Relaxed structures from a DFT study of an adatom of Se on the Se face on free-standing monolayer WSSe (Janus 2H)

They can include metastable forms and reference structures, such as a clean host or a free molecule. Learned potentials proposed many of the starting structures, and made any amorphous part.

A slab (S36Se37W36, charge +2), relaxed in r2SCAN+rVV10:
109
Lattice="19.4011 0 0 -9.7005 16.8018 0 0 0 19" pbc="T T F"
Se -8.082 15.938 6.812
Se -0.005 1.87 8.932
Se 3.238 1.871 8.931
Se 6.47 1.875 8.939
Se 9.705 1.868 8.937
Se 12.93 1.868 8.937
Se 16.165 1.875 8.939
Se -1.623 4.667 8.935
Se 1.617 4.673 8.933
Se 4.857 4.667 8.935
Se 8.082 4.668 8.936
Se 11.318 4.674 8.935
Se 14.553 4.668 8.936
Se -3.234 7.474 8.934
Se 0.003 7.468 8.932
Se 3.231 7.468 8.932
Se 6.468 7.474 8.934
Se 9.705 7.467 8.935
Se 12.93 7.467 8.935
Se -4.848 10.266 8.936
Se -1.621 10.268 8.933
Se 1.617 10.274 8.933
Se 4.855 10.268 8.933
Se 8.081 10.266 8.936
Se 11.318 10.272 8.942
Se -6.474 13.063 8.935
Se -3.238 13.075 8.94
Se 0.003 13.068 8.934
Se 3.231 13.068 8.934
Se 6.472 13.075 8.941
Se 9.708 13.063 8.935
Se -4.84 15.869 8.935
Se -1.619 15.87 8.939
Se 1.617 15.876 8.935
Se 4.853 15.87 8.94
Se 8.074 15.869 8.936
Se -8.083 15.883 9.04
W 6.468 0.012 10.64
W 16.167 0.013 10.64
W -1.609 2.802 10.64
W 1.617 2.81 10.632
W 4.843 2.802 10.639
W 8.093 2.799 10.638
W 11.317 2.815 10.637
W 14.542 2.799 10.638
W -3.235 5.614 10.635
W -0.01 5.598 10.631
W 3.244 5.598 10.631
W 6.469 5.614 10.635
W 9.695 5.598 10.636
W 12.94 5.598 10.636
W -1.609 8.398 10.632
W 1.617 8.413 10.632
W 4.842 8.398 10.632
W 8.092 8.397 10.635
W 11.317 8.409 10.637
W 14.544 8.397 10.635
W -6.454 11.2 10.64
W -3.235 11.209 10.636
W -0.008 11.198 10.633
W 3.242 11.198 10.633
W 6.469 11.209 10.636
W 9.688 11.2 10.64
W -4.868 14.001 10.639
W -1.606 13.998 10.636
W 1.617 14.015 10.634
W 4.84 13.998 10.637
W 8.102 14.001 10.64
W -0.006 16.8 10.637
W 3.24 16.8 10.637
W 3.292 0.019 10.652
W 19.343 0.019 10.653
W 11.317 13.959 10.657
S -8.083 15.877 12.138
S 0.002 1.882 12.178
S 3.231 1.882 12.178
S 6.47 1.878 12.17
S 9.707 1.867 12.168
S 12.927 1.867 12.168
S 16.164 1.879 12.171
S -1.623 4.671 12.167
S 1.617 4.676 12.161
S 4.857 4.671 12.167
S 8.08 4.669 12.167
S 11.318 4.676 12.169
S 14.555 4.669 12.167
S -3.232 7.476 12.166
S 0.006 7.466 12.163
S 3.228 7.467 12.163
S 6.466 7.476 12.166
S 9.705 7.466 12.168
S 12.93 7.466 12.167
S -4.843 10.262 12.169
S -1.621 10.266 12.165
S 1.617 10.275 12.164
S 4.854 10.265 12.165
S 8.077 10.262 12.169
S 11.318 10.271 12.167
S -6.464 13.054 12.188
S -3.234 13.074 12.164
S 0.006 13.066 12.165
S 3.227 13.066 12.165
S 6.468 13.074 12.164
S 9.698 13.053 12.188
S -4.829 15.863 12.185
S -1.618 15.867 12.168
S 1.617 15.875 12.168
S 4.852 15.867 12.168
S 8.062 15.864 12.185

A slab (S36Se37W36, charge +1, net moment 1 μB), relaxed in r2SCAN+rVV10:
109
Lattice="19.4011 0 0 -9.7005 16.8018 0 0 0 19" pbc="T T F"
Se -8.067 15.917 6.812
Se -0.006 1.869 8.937
Se 3.239 1.871 8.937
Se 6.469 1.87 8.943
Se 9.702 1.868 8.94
Se 12.932 1.868 8.94
Se 16.166 1.87 8.943
Se -1.621 4.668 8.938
Se 1.617 4.667 8.938
Se 4.854 4.667 8.939
Se 8.084 4.668 8.94
Se 11.318 4.67 8.938
Se 14.551 4.667 8.939
Se -3.234 7.469 8.937
Se 0.001 7.467 8.935
Se 3.233 7.468 8.935
Se 6.468 7.469 8.937
Se 9.702 7.467 8.939
Se 12.932 7.467 8.939
Se -4.849 10.265 8.938
Se -1.619 10.269 8.936
Se 1.617 10.271 8.935
Se 4.852 10.268 8.936
Se 8.082 10.266 8.939
Se 11.318 10.269 8.944
Se -6.47 13.063 8.938
Se -3.237 13.072 8.942
Se 0.001 13.068 8.936
Se 3.233 13.069 8.936
Se 6.471 13.072 8.944
Se 9.702 13.062 8.939
Se -4.842 15.87 8.938
Se -1.617 15.87 8.941
Se 1.617 15.872 8.938
Se 4.85 15.869 8.941
Se 8.076 15.871 8.938
Se -8.08 15.879 9.045
W 6.469 0.003 10.643
W 9.7 0 10.638
W 12.935 0.001 10.639
W 16.165 0.002 10.642
W -1.613 2.805 10.642
W 1.616 2.801 10.638
W 4.848 2.803 10.642
W 8.088 2.801 10.64
W 11.317 2.806 10.639
W 14.547 2.801 10.64
W -3.235 5.606 10.637
W -0.004 5.6 10.635
W 3.237 5.601 10.635
W 6.468 5.606 10.638
W 9.7 5.6 10.638
W 12.936 5.6 10.638
W -1.614 8.401 10.634
W 1.616 8.405 10.634
W 4.848 8.4 10.635
W 8.086 8.399 10.638
W 11.317 8.402 10.639
W 14.549 8.399 10.637
W -6.458 11.201 10.642
W -3.235 11.202 10.637
W -0.002 11.2 10.635
W 3.236 11.201 10.635
W 6.467 11.201 10.638
W 9.693 11.2 10.642
W -4.859 14.004 10.641
W -1.611 14.001 10.637
W 1.616 14.006 10.636
W 4.845 14.001 10.638
W 8.094 14.005 10.643
W 3.285 0.024 10.655
W 19.35 0.022 10.655
W 11.316 13.953 10.656
S -8.083 15.872 12.141
S -0.002 1.881 12.183
S 3.234 1.883 12.184
S 6.471 1.873 12.172
S 9.704 1.867 12.171
S 12.93 1.868 12.171
S 16.165 1.873 12.171
S -1.621 4.672 12.17
S 1.617 4.672 12.165
S 4.853 4.671 12.17
S 8.082 4.669 12.17
S 11.318 4.671 12.171
S 14.552 4.668 12.17
S -3.232 7.471 12.168
S 0.002 7.467 12.166
S 3.23 7.468 12.166
S 6.466 7.471 12.168
S 9.702 7.466 12.17
S 12.933 7.467 12.17
S -4.845 10.262 12.171
S -1.618 10.267 12.166
S 1.617 10.271 12.166
S 4.851 10.266 12.167
S 8.078 10.263 12.171
S 11.318 10.268 12.169
S -6.461 13.056 12.186
S -3.233 13.07 12.166
S 0.003 13.066 12.168
S 3.23 13.067 12.168
S 6.467 13.07 12.167
S 9.694 13.054 12.188
S -4.831 15.863 12.187
S -1.615 15.867 12.17
S 1.617 15.87 12.169
S 4.847 15.867 12.171
S 8.064 15.865 12.188

A slab (S36Se37W36), relaxed in r2SCAN+rVV10:
109
Lattice="19.4011 0 0 -9.7005 16.8018 0 0 0 19" pbc="T T F"
Se 8.083 15.87 6.808
Se 0.006 1.869 8.946
Se 6.467 1.867 8.949
Se 9.701 1.868 8.948
Se 16.164 1.87 8.945
Se -1.616 4.663 8.949
Se 1.619 4.667 8.947
Se 4.852 4.666 8.948
Se 8.084 4.667 8.949
Se 11.317 4.667 8.948
Se 14.55 4.669 8.947
Se -3.233 7.467 8.945
Se 0.001 7.467 8.945
Se 3.235 7.467 8.947
Se 6.468 7.467 8.948
Se 9.7 7.467 8.948
Se 12.934 7.467 8.947
Se -4.85 10.268 8.945
Se -1.616 10.268 8.945
Se 1.618 10.268 8.945
Se 4.851 10.266 8.946
Se 11.318 10.266 8.947
Se -6.47 13.07 8.95
Se -3.233 13.068 8.945
Se 0.001 13.068 8.945
Se 3.237 13.07 8.949
Se 6.468 13.062 8.945
Se 9.702 13.062 8.945
Se -8.078 15.872 8.946
Se -4.849 15.869 8.948
Se -1.617 15.869 8.947
Se 1.615 15.869 8.947
Se 4.846 15.871 8.945
Se 3.234 1.867 8.953
Se 12.934 1.868 8.951
Se 8.085 10.267 8.952
Se 8.086 15.869 9.045
W 6.468 0 10.646
W 9.7 0 10.646
W 1.614 2.806 10.65
W 4.852 2.801 10.648
W 8.084 2.8 10.647
W 11.317 2.801 10.647
W 14.554 2.805 10.648
W 17.785 2.795 10.649
W -3.234 5.602 10.644
W 0.003 5.602 10.645
W 3.235 5.601 10.646
W 6.468 5.601 10.647
W 9.702 5.601 10.647
W 12.934 5.601 10.646
W -4.849 8.401 10.644
W -1.616 8.4 10.643
W 1.617 8.401 10.643
W 4.851 8.4 10.645
W 8.084 8.399 10.647
W 11.318 8.4 10.646
W -6.466 11.199 10.645
W -3.233 11.201 10.643
W 0.001 11.201 10.643
W 3.234 11.199 10.644
W 6.462 11.201 10.648
W 9.707 11.201 10.649
W -4.848 14.002 10.645
W -1.616 14.001 10.644
W 1.615 14.002 10.644
W 4.856 14.004 10.648
W 11.313 14.004 10.65
W 3.232 16.797 10.648
W 0.044 0.025 10.661
W 16.126 0.025 10.659
W 8.085 13.953 10.659
W -6.463 16.797 10.65
S 8.085 15.869 12.147
S 0.005 1.882 12.191
S 3.235 1.868 12.177
S 6.469 1.867 12.177
S 9.701 1.866 12.177
S 12.934 1.867 12.175
S 16.164 1.881 12.19
S -1.616 4.668 12.172
S 1.618 4.673 12.178
S 4.851 4.668 12.177
S 8.085 4.667 12.176
S 11.318 4.668 12.177
S 14.551 4.672 12.177
S -3.232 7.468 12.174
S 0 7.469 12.174
S 3.233 7.468 12.174
S 6.467 7.467 12.177
S 9.702 7.467 12.177
S 12.936 7.468 12.174
S -4.848 10.267 12.174
S -1.616 10.268 12.172
S 1.617 10.268 12.174
S 4.848 10.264 12.177
S 8.084 10.267 12.176
S 11.322 10.264 12.177
S -6.465 13.067 12.173
S -3.232 13.067 12.174
S 0 13.067 12.174
S 3.234 13.068 12.172
S 6.457 13.057 12.189
S 9.712 13.058 12.191
S -8.068 15.865 12.192
S -4.844 15.866 12.178
S -1.616 15.867 12.175
S 1.613 15.867 12.176
S 4.837 15.865 12.19

A slab (S36Se37W36), relaxed in HSE06:
109
Lattice="19.3317 0 0 -9.6658 16.7417 0 0 0 19" pbc="T T F"
Se 8.056 15.812 6.808
Se 0.005 1.864 8.956
Se 3.223 1.86 8.963
Se 6.444 1.861 8.96
Se 9.666 1.861 8.96
Se 12.887 1.861 8.963
Se 16.105 1.865 8.956
Se -1.611 4.647 8.961
Se 1.613 4.652 8.958
Se 4.834 4.65 8.96
Se 8.055 4.651 8.96
Se 11.276 4.65 8.96
Se 14.497 4.652 8.958
Se -3.222 7.44 8.956
Se 0 7.44 8.956
Se 3.223 7.44 8.958
Se 6.445 7.44 8.96
Se 9.665 7.441 8.96
Se 12.887 7.441 8.958
Se -4.833 10.231 8.956
Se -1.611 10.231 8.956
Se 1.612 10.231 8.956
Se 4.833 10.229 8.958
Se 8.055 10.23 8.963
Se 11.278 10.229 8.959
Se -6.446 13.023 8.961
Se -3.222 13.022 8.956
Se 0 13.022 8.956
Se 3.225 13.023 8.961
Se 6.443 13.015 8.956
Se 9.667 13.015 8.956
Se -8.048 15.814 8.956
Se -4.831 15.812 8.959
Se -1.611 15.812 8.958
Se 1.609 15.812 8.958
Se 4.827 15.814 8.956
Se 8.056 15.812 9.05
W -1.611 8.371 10.65
W -3.222 11.161 10.65
W 0.001 11.161 10.65
W 0.04 0.023 10.663
W 6.445 0 10.653
W 9.665 0 10.653
W 16.07 0.023 10.663
W 1.609 2.795 10.656
W 4.835 2.791 10.655
W 8.055 2.79 10.654
W 11.276 2.791 10.654
W 14.501 2.796 10.655
W 17.721 2.785 10.655
W -3.223 5.582 10.651
W 0.002 5.582 10.651
W 3.223 5.581 10.653
W 6.444 5.581 10.654
W 9.666 5.581 10.654
W 12.887 5.581 10.653
W -4.832 8.371 10.651
W 1.611 8.371 10.65
W 4.833 8.37 10.653
W 8.055 8.369 10.654
W 11.277 8.37 10.653
W -6.443 11.159 10.652
W 3.222 11.159 10.651
W 6.439 11.161 10.655
W 9.672 11.161 10.656
W 8.055 13.906 10.663
W -4.831 13.952 10.652
W -1.611 13.951 10.65
W 1.609 13.952 10.651
W 4.837 13.954 10.655
W 11.273 13.954 10.655
W -6.44 16.737 10.656
W 3.219 16.737 10.655
S 8.055 15.812 12.149
S 0.004 1.873 12.192
S 3.223 1.861 12.179
S 6.445 1.86 12.18
S 9.665 1.86 12.18
S 12.887 1.861 12.179
S 16.105 1.873 12.192
S -1.611 4.651 12.176
S 1.612 4.655 12.18
S 4.833 4.651 12.18
S 8.055 4.651 12.18
S 11.277 4.651 12.18
S 14.498 4.655 12.18
S -3.221 7.442 12.177
S 0 7.442 12.177
S 3.221 7.442 12.178
S 6.444 7.44 12.18
S 9.667 7.44 12.18
S 12.889 7.441 12.178
S -4.831 10.231 12.177
S -1.611 10.231 12.176
S 1.61 10.231 12.177
S 4.83 10.228 12.18
S 8.055 10.23 12.179
S 11.281 10.228 12.18
S -6.443 13.021 12.176
S -3.221 13.02 12.177
S 0 13.02 12.177
S 3.222 13.021 12.176
S 6.435 13.011 12.192
S 9.675 13.011 12.192
S -8.041 15.809 12.192
S -4.828 15.81 12.18
S -1.611 15.81 12.178
S 1.607 15.81 12.18
S 4.819 15.809 12.191

A slab (S36Se37W36, charge -1, net moment 1 μB), relaxed in r2SCAN+rVV10:
109
Lattice="19.4011 0 0 -9.7005 16.8018 0 0 0 19" pbc="T T F"
Se 8.781 15.466 6.677
Se 8.109 15.854 9.042
Se -0.002 1.857 9.079
Se 3.23 1.86 9.09
Se 6.465 1.866 9.09
Se 9.702 1.867 9.09
Se 12.937 1.865 9.093
Se 16.169 1.856 9.089
Se -1.617 4.659 9.087
Se 1.615 4.662 9.086
Se 4.849 4.664 9.089
Se 8.084 4.667 9.09
Se 11.318 4.666 9.09
Se 14.553 4.663 9.088
Se -3.233 7.465 9.086
Se 0 7.465 9.084
Se 3.235 7.467 9.086
Se 6.469 7.469 9.089
Se 9.7 7.47 9.09
Se 12.933 7.467 9.088
Se -4.851 10.268 9.085
Se -1.616 10.267 9.084
Se 1.619 10.268 9.084
Se 4.854 10.272 9.086
Se 8.088 10.274 9.09
Se 11.314 10.272 9.088
Se -6.472 13.071 9.083
Se -3.235 13.069 9.085
Se 0.002 13.069 9.086
Se 3.241 13.072 9.087
Se 6.475 13.075 9.079
Se 9.694 13.072 9.071
Se -8.09 15.872 9.071
Se -4.856 15.869 9.088
Se -1.617 15.869 9.088
Se 1.621 15.869 9.088
Se 4.861 15.872 9.089
W 12.934 -0.002 10.789
W 1.613 2.797 10.784
W 4.848 2.799 10.787
W 8.083 2.799 10.787
W 11.318 2.8 10.788
W 14.552 2.801 10.789
W 17.784 2.793 10.785
W -3.232 5.599 10.784
W 0 5.6 10.783
W 3.232 5.599 10.784
W 6.466 5.601 10.786
W 9.701 5.602 10.787
W 12.936 5.6 10.786
W -4.849 8.401 10.783
W -1.616 8.4 10.782
W 1.616 8.401 10.782
W 4.85 8.403 10.784
W 8.084 8.404 10.787
W 11.319 8.403 10.786
W -6.467 11.202 10.783
W -3.233 11.201 10.782
W 0.001 11.201 10.782
W 3.234 11.202 10.783
W 6.468 11.206 10.784
W 9.705 11.206 10.791
W -4.851 14.001 10.783
W -1.616 14 10.783
W 1.619 14.001 10.784
W 4.856 14.005 10.785
W 8.092 14.007 10.781
W 11.31 14.006 10.778
W -6.469 16.796 10.791
W -3.235 16.799 10.786
W 0.001 16.8 10.786
W 6.474 16.798 10.805
W 9.7 16.792 10.781
S -0.001 1.861 12.314
S 3.229 1.865 12.315
S 6.466 1.865 12.316
S 9.7 1.865 12.316
S 12.935 1.866 12.317
S 16.169 1.867 12.321
S -1.615 4.664 12.312
S 1.614 4.665 12.313
S 4.848 4.667 12.315
S 8.083 4.668 12.315
S 11.319 4.668 12.316
S 14.553 4.669 12.317
S -3.232 7.468 12.312
S 0 7.467 12.312
S 3.232 7.468 12.312
S 6.466 7.469 12.315
S 9.701 7.47 12.316
S 12.937 7.469 12.314
S -4.849 10.269 12.312
S -1.616 10.267 12.311
S 1.617 10.268 12.312
S 4.85 10.271 12.312
S 8.083 10.272 12.315
S 11.322 10.27 12.316
S -6.472 13.071 12.308
S -3.234 13.066 12.312
S 0.001 13.066 12.312
S 3.237 13.068 12.312
S 6.471 13.072 12.314
S 9.703 13.074 12.317
S -8.088 15.863 12.317
S -4.85 15.863 12.316
S -1.617 15.865 12.314
S 1.616 15.865 12.317
S 4.851 15.867 12.321
S 8.092 15.864 12.323

A slab (S36Se37W36, charge -1, net moment 3 μB), relaxed in r2SCAN+rVV10:
109
Lattice="19.4011 0 0 -9.7005 16.8018 0 0 0 19" pbc="T T F"
Se 9.693 15.687 6.623
Se -0.007 1.871 9.143
Se 3.227 1.87 9.149
Se 6.46 1.867 9.15
Se 12.926 1.867 9.149
Se 16.159 1.87 9.148
Se -4.858 10.264 9.149
Se -1.624 10.265 9.149
Se 1.609 10.265 9.149
Se 4.843 10.263 9.15
Se 9.693 13.05 9.145
Se -6.475 13.062 9.142
Se -3.241 13.066 9.146
Se -0.008 13.066 9.147
Se 3.226 13.065 9.147
Se 6.459 13.062 9.142
Se -8.096 15.863 9.146
Se -4.856 15.867 9.146
Se -1.624 15.867 9.148
Se 1.608 15.867 9.148
Se 4.84 15.867 9.146
Se 8.081 15.863 9.146
Se 9.693 1.866 9.151
Se -1.624 4.666 9.152
Se 1.609 4.666 9.152
Se 4.843 4.666 9.152
Se 8.077 4.666 9.153
Se 11.309 4.666 9.153
Se 14.543 4.666 9.152
Se -3.241 7.465 9.151
Se -0.008 7.466 9.15
Se 3.226 7.465 9.151
Se 6.46 7.465 9.153
Se 9.693 7.465 9.154
Se 12.926 7.465 9.153
Se 8.077 10.262 9.153
Se 11.308 10.262 9.153
W 3.231 0.002 10.844
W 6.46 -0.001 10.844
W 12.926 -0.001 10.844
W 16.155 0.002 10.844
W 19.394 0.004 10.835
W 1.606 2.797 10.846
W 4.843 2.799 10.846
W 8.076 2.798 10.847
W 11.31 2.798 10.848
W 14.542 2.799 10.845
W 17.78 2.796 10.846
W -0.008 5.6 10.846
W 3.226 5.6 10.848
W 6.459 5.599 10.849
W 9.693 5.599 10.849
W 12.927 5.599 10.849
W 16.159 5.6 10.848
W -1.625 8.399 10.846
W 1.609 8.399 10.847
W 4.842 8.398 10.846
W 14.544 8.398 10.846
W -3.241 11.2 10.844
W -0.008 11.2 10.843
W 3.226 11.199 10.844
W 6.459 11.2 10.844
W 12.927 11.2 10.844
W -4.861 13.999 10.839
W -1.624 13.999 10.843
W 1.609 13.999 10.843
W 4.846 13.999 10.839
W 8.081 13.993 10.837
W 11.305 13.993 10.838
W -0.008 16.8 10.844
W 8.076 8.397 10.85
W 11.31 8.397 10.85
W 9.693 11.195 10.85
S -0.008 1.862 12.373
S 3.227 1.864 12.373
S 6.458 1.864 12.373
S 9.693 1.863 12.373
S 12.928 1.864 12.373
S 16.159 1.864 12.372
S -1.623 4.665 12.373
S 1.608 4.665 12.373
S 4.842 4.664 12.375
S 8.077 4.664 12.375
S 11.309 4.664 12.375
S 14.544 4.664 12.374
S -3.241 7.467 12.374
S -0.008 7.466 12.374
S 3.226 7.467 12.374
S 6.457 7.466 12.376
S 9.693 7.464 12.377
S 12.929 7.465 12.376
S -4.858 10.266 12.371
S -1.624 10.268 12.371
S 1.608 10.268 12.371
S 4.842 10.266 12.371
S 8.074 10.266 12.375
S 11.312 10.266 12.375
S -6.476 13.068 12.367
S -3.244 13.068 12.368
S -0.008 13.066 12.37
S 3.229 13.068 12.368
S 6.461 13.068 12.367
S 9.693 13.066 12.373
S -8.094 15.866 12.363
S -4.858 15.865 12.369
S -1.624 15.866 12.37
S 1.609 15.866 12.37
S 4.843 15.865 12.369
S 8.079 15.865 12.362

A slab (S36Se37W36, charge -1, net moment 1 μB), relaxed in HSE06:
109
Lattice="19.3317 0 0 -9.6658 16.7417 0 0 0 19" pbc="T T F"
Se 8.871 15.34 6.674
Se 8.08 15.797 9.046
Se -0.003 1.854 9.091
Se 3.219 1.854 9.103
Se 6.441 1.86 9.106
Se 9.665 1.861 9.106
Se 12.889 1.859 9.108
Se 16.11 1.85 9.104
Se -1.613 4.644 9.101
Se 1.609 4.647 9.1
Se 4.831 4.649 9.104
Se 14.499 4.647 9.103
Se 8.054 4.651 9.106
Se 11.276 4.651 9.106
Se -3.223 7.439 9.101
Se -0.001 7.44 9.099
Se 3.222 7.441 9.101
Se 6.445 7.443 9.104
Se 9.665 7.443 9.106
Se 12.886 7.442 9.104
Se -4.835 10.232 9.1
Se -1.612 10.232 9.1
Se 1.611 10.233 9.099
Se 4.835 10.235 9.1
Se 8.058 10.237 9.103
Se 11.273 10.236 9.102
Se -6.449 13.024 9.096
Se -3.224 13.023 9.1
Se 0.001 13.024 9.101
Se 3.227 13.026 9.101
Se 6.448 13.028 9.091
Se 9.659 13.025 9.079
Se -8.062 15.816 9.079
Se -4.839 15.813 9.103
Se -1.613 15.813 9.104
Se 1.614 15.814 9.103
Se 4.842 15.817 9.104
W 6.441 -0.001 10.797
W 9.666 -0.001 10.797
W 12.887 0 10.8
W 1.607 2.787 10.793
W 4.829 2.79 10.798
W 8.053 2.79 10.799
W 11.276 2.791 10.799
W 14.499 2.791 10.8
W 17.719 2.785 10.794
W -3.222 5.58 10.795
W -0.002 5.581 10.792
W 3.219 5.58 10.794
W 6.442 5.582 10.797
W 9.665 5.582 10.798
W 12.888 5.581 10.797
W -4.833 8.372 10.794
W -1.611 8.371 10.792
W 1.609 8.372 10.792
W 4.832 8.374 10.794
W 8.054 8.374 10.798
W 11.277 8.374 10.797
W -6.445 11.163 10.793
W -3.223 11.162 10.793
W -0.001 11.162 10.792
W 3.221 11.163 10.792
W 6.444 11.167 10.792
W 9.667 11.167 10.799
W -4.835 13.952 10.793
W -1.612 13.951 10.794
W 1.612 13.952 10.795
W 4.837 13.956 10.793
W 8.062 13.958 10.782
W 11.268 13.957 10.783
W -6.449 16.737 10.8
W 6.449 16.739 10.812
W 9.664 16.732 10.782
S -0.002 1.853 12.316
S 3.215 1.859 12.321
S 6.441 1.859 12.323
S 9.665 1.859 12.324
S 12.888 1.86 12.324
S 16.111 1.861 12.326
S -1.61 4.648 12.318
S 1.607 4.649 12.318
S 4.829 4.652 12.322
S 8.053 4.652 12.323
S 11.277 4.652 12.324
S 14.5 4.653 12.323
S -3.221 7.442 12.32
S -0.001 7.441 12.318
S 3.22 7.442 12.319
S 6.441 7.444 12.322
S 9.665 7.444 12.323
S 12.889 7.443 12.322
S -4.834 10.234 12.319
S -1.611 10.231 12.318
S 1.61 10.232 12.318
S 4.833 10.236 12.318
S 8.052 10.237 12.321
S 11.279 10.235 12.322
S -6.451 13.026 12.314
S -3.224 13.021 12.319
S 0 13.02 12.319
S 3.225 13.022 12.318
S 6.449 13.027 12.315
S 9.665 13.03 12.318
S -8.063 15.807 12.319
S -4.835 15.808 12.322
S -1.612 15.81 12.322
S 1.61 15.809 12.323
S 4.833 15.81 12.326
S 8.063 15.806 12.322

A slab (S36Se37W36, charge -2), relaxed in r2SCAN+rVV10:
109
Lattice="19.4011 0 0 -9.7005 16.8018 0 0 0 19" pbc="T T F"
Se 9.682 14.929 6.695
Se 9.7 13.107 8.987
Se 8.118 15.848 8.986
Se -8.114 15.851 8.992
Se 3.229 1.849 9.076
Se 16.173 1.849 9.077
Se 0 1.853 9.058
Se 6.463 1.864 9.082
Se 9.701 1.867 9.081
Se 12.939 1.864 9.082
Se -1.616 4.659 9.073
Se 1.616 4.659 9.072
Se 4.849 4.662 9.077
Se 8.084 4.667 9.081
Se 11.318 4.667 9.081
Se 14.553 4.662 9.077
Se -3.236 7.466 9.073
Se 0 7.467 9.069
Se 3.236 7.466 9.073
Se 6.471 7.472 9.077
Se 9.701 7.472 9.082
Se 12.931 7.471 9.077
Se -4.857 10.272 9.072
Se -1.617 10.268 9.069
Se 1.618 10.268 9.069
Se 4.858 10.273 9.072
Se 8.098 10.282 9.077
Se 11.305 10.282 9.077
Se -6.479 13.075 9.058
Se -3.241 13.071 9.072
Se 0.001 13.071 9.073
Se 3.242 13.072 9.073
Se 6.479 13.075 9.058
Se -4.868 15.873 9.076
Se -1.621 15.87 9.077
Se 1.623 15.87 9.077
Se 4.87 15.873 9.077
W 8.108 14.016 10.743
W 11.293 14.014 10.743
W 9.699 16.775 10.743
W 1.616 2.792 10.767
W 4.846 2.799 10.777
W 8.083 2.799 10.777
W 11.319 2.799 10.778
W 14.556 2.799 10.777
W 17.785 2.792 10.767
W -3.23 5.599 10.771
W 0 5.601 10.767
W 3.231 5.6 10.77
W 6.464 5.602 10.775
W 9.701 5.602 10.778
W 12.937 5.602 10.775
W -4.849 8.404 10.771
W -1.616 8.401 10.767
W 1.616 8.401 10.767
W 4.85 8.404 10.771
W 8.083 8.405 10.777
W 11.319 8.405 10.777
W -3.233 11.201 10.767
W 0 11.2 10.767
W 3.233 11.201 10.767
W 6.475 11.206 10.767
W 9.701 11.221 10.79
W 12.927 11.206 10.767
W -4.858 14.005 10.767
W -1.619 13.999 10.77
W 1.62 13.999 10.771
W 4.859 14.005 10.767
W -6.482 16.793 10.788
W -3.236 16.798 10.777
W 0.001 16.798 10.775
W 3.237 16.799 10.777
W 6.485 16.792 10.79
S 0 1.848 12.286
S 3.226 1.865 12.304
S 6.463 1.865 12.304
S 9.701 1.864 12.305
S 12.938 1.865 12.305
S 16.176 1.865 12.305
S -1.612 4.662 12.296
S 1.612 4.662 12.296
S 4.846 4.668 12.303
S 8.082 4.669 12.305
S 11.32 4.669 12.305
S 14.556 4.669 12.304
S -3.231 7.469 12.298
S 0 7.468 12.297
S 3.231 7.469 12.298
S 6.464 7.471 12.303
S 9.701 7.472 12.305
S 12.938 7.471 12.304
S -4.852 10.275 12.296
S -1.616 10.268 12.297
S 1.617 10.268 12.297
S 4.853 10.275 12.296
S 8.082 10.276 12.304
S 11.32 10.276 12.304
S -6.483 13.077 12.286
S -3.24 13.067 12.296
S 0 13.065 12.298
S 3.241 13.067 12.296
S 6.484 13.078 12.286
S 9.701 13.089 12.299
S -8.101 15.858 12.297
S -4.856 15.862 12.304
S -1.618 15.863 12.303
S 1.618 15.863 12.304
S 4.857 15.863 12.304
S 8.102 15.858 12.3

A slab (S36Se37W36), relaxed in HSE06:
109
Lattice="19.3317 0 0 -9.6658 16.7417 0 0 0 19" pbc="T T F"
Se 8.047 15.816 6.808
Se 0.013 1.86 8.955
Se 3.23 1.856 8.963
Se 6.452 1.856 8.959
Se 9.674 1.856 8.959
Se 12.895 1.856 8.962
Se 16.112 1.86 8.955
Se -1.603 4.643 8.96
Se 1.621 4.647 8.958
Se 4.842 4.645 8.959
Se 8.063 4.646 8.96
Se 11.284 4.646 8.959
Se 14.505 4.648 8.957
Se -3.214 7.436 8.956
Se 0.008 7.436 8.955
Se 3.231 7.436 8.958
Se 6.453 7.436 8.959
Se 9.673 7.436 8.959
Se 12.895 7.436 8.958
Se -4.825 10.227 8.956
Se -1.603 10.226 8.956
Se 1.62 10.227 8.955
Se 4.841 10.224 8.958
Se 8.063 10.226 8.963
Se 11.286 10.224 8.958
Se -6.439 13.018 8.961
Se -3.214 13.017 8.956
Se 0.008 13.017 8.956
Se 3.233 13.018 8.96
Se 6.451 13.01 8.955
Se 9.675 13.01 8.956
Se -8.04 15.809 8.956
Se -4.823 15.807 8.958
Se -1.603 15.808 8.958
Se 1.617 15.808 8.957
Se 4.835 15.81 8.955
Se 8.061 15.808 9.05
W -4.824 8.367 10.65
W -1.603 8.366 10.649
W 1.619 8.367 10.65
W -3.214 11.157 10.649
W 0.009 11.157 10.649
W -1.603 13.946 10.65
W 0.047 0.019 10.663
W 16.077 0.019 10.664
W -1.603 2.781 10.654
W 1.616 2.791 10.655
W 4.842 2.786 10.654
W 8.063 2.785 10.653
W 11.283 2.787 10.653
W 14.509 2.791 10.654
W -3.216 5.577 10.651
W 0.01 5.577 10.651
W 3.231 5.576 10.652
W 6.452 5.576 10.653
W 9.674 5.576 10.653
W 12.895 5.577 10.652
W 4.841 8.365 10.652
W 8.063 8.365 10.654
W 11.285 8.365 10.652
W -6.435 11.154 10.652
W 3.23 11.154 10.651
W 6.446 11.157 10.655
W 9.68 11.156 10.655
W -8.051 13.949 10.655
W -4.823 13.947 10.652
W 1.617 13.948 10.651
W 4.845 13.949 10.655
W 8.062 13.901 10.663
W -6.433 16.732 10.655
W -3.213 16.737 10.652
W 0.007 16.737 10.652
W 3.226 16.732 10.654
S 8.062 15.807 12.149
S 0.012 1.869 12.192
S 3.23 1.856 12.178
S 6.453 1.855 12.18
S 9.673 1.855 12.179
S 12.895 1.856 12.178
S 16.113 1.869 12.191
S -1.603 4.646 12.175
S 4.841 4.647 12.18
S 8.063 4.646 12.179
S 11.285 4.647 12.179
S 1.62 4.651 12.179
S 14.506 4.651 12.179
S -3.213 7.437 12.176
S 0.008 7.437 12.176
S 3.229 7.437 12.177
S 6.452 7.436 12.18
S 9.675 7.436 12.18
S 12.897 7.437 12.177
S -4.823 10.226 12.177
S -1.602 10.226 12.175
S 1.618 10.226 12.176
S 4.837 10.223 12.18
S 8.063 10.226 12.178
S 11.289 10.223 12.18
S -6.435 13.016 12.176
S -3.213 13.016 12.177
S 0.008 13.016 12.176
S 3.229 13.016 12.175
S 6.442 13.006 12.192
S 9.683 13.007 12.192
S -8.034 15.804 12.192
S -4.82 15.805 12.18
S -1.603 15.805 12.177
S 1.614 15.805 12.179
S 4.827 15.804 12.191
